Relaxed crystal structures

Cs2Pb3Te3Cl2 (I4/mmm), relaxed in r2SCAN+rVV10:
{"group": "I4/mmm", "cell": {"a": 4.648, "c": 33.775}, "sites": [["Pb", "2a", 0, 0, 0], ["Te", "4e", 0, 0, 0.0947], ["Cs", "4e", 0, 0, 0.204], ["Cl", "4e", 0, 0, 0.3095], ["Pb", "4e", 0, 0, 0.406], ["Te", "2b", 0, 0, 0.5]]}

Cs2PbBi2Te5 (R3m), relaxed in r2SCAN+rVV10:
{"group": "R3m", "cell": {"a": 4.572, "c": 65.091}, "sites": [["Bi", "3a", 0, 0, 0], ["Te", "3a", 0, 0, 0.6935], ["Cs", "3a", 0, 0, 0.4016], ["Te", "3a", 0, 0, 0.1103], ["Bi", "3a", 0, 0, 0.8037], ["Te", "3a", 0, 0, 0.4973], ["Pb", "3a", 0, 0, 0.1982], ["Te", "3a", 0, 0, 0.8902], ["Cs", "3a", 0, 0, 0.598], ["Te", "3a", 0, 0, 0.3067]]}

CsPb3LaTe5 (R3m), relaxed in r2SCAN+rVV10:
{"group": "R3m", "cell": {"a": 4.62, "c": 62.032}, "sites": [["La", "3a", 0, 0, 0], ["Te", "3a", 0, 0, 0.6961], ["Pb", "3a", 0, 0, 0.3997], ["Te", "3a", 0, 0, 0.0926], ["Pb", "3a", 0, 0, 0.7951], ["Te", "3a", 0, 0, 0.4877], ["Cs", "3a", 0, 0, 0.1973], ["Te", "3a", 0, 0, 0.9074], ["Pb", "3a", 0, 0, 0.6], ["Te", "3a", 0, 0, 0.3042]]}

Cs2Bi2GeTe5 (R3m), relaxed in r2SCAN+rVV10:
{"group": "R3m", "cell": {"a": 4.479, "c": 64.446}, "sites": [["Bi", "3a", 0, 0, 0], ["Te", "3a", 0, 0, 0.6944], ["Cs", "3a", 0, 0, 0.4035], ["Te", "3a", 0, 0, 0.113], ["Bi", "3a", 0, 0, 0.8076], ["Te", "3a", 0, 0, 0.5022], ["Ge", "3a", 0, 0, 0.1987], ["Te", "3a", 0, 0, 0.8869], ["Cs", "3a", 0, 0, 0.5963], ["Te", "3a", 0, 0, 0.3057]]}

Cs2PbBi2Te5 (R-3m), relaxed in r2SCAN+rVV10:
{"group": "R-3m", "cell": {"a": 4.572, "c": 130.187}, "sites": [["Bi", "3a", 0, 0, 0], ["Te", "6c", 0, 0, 0.3468], ["Pb", "6c", 0, 0, 0.6973], ["Te", "6c", 0, 0, 0.0432], ["Cs", "6c", 0, 0, 0.3973], ["Te", "6c", 0, 0, 0.7515], ["Bi", "6c", 0, 0, 0.0982], ["Te", "6c", 0, 0, 0.4449], ["Cs", "6c", 0, 0, 0.7991], ["Te", "6c", 0, 0, 0.1533], ["Bi", "3b", 0, 0, 0.5]]}
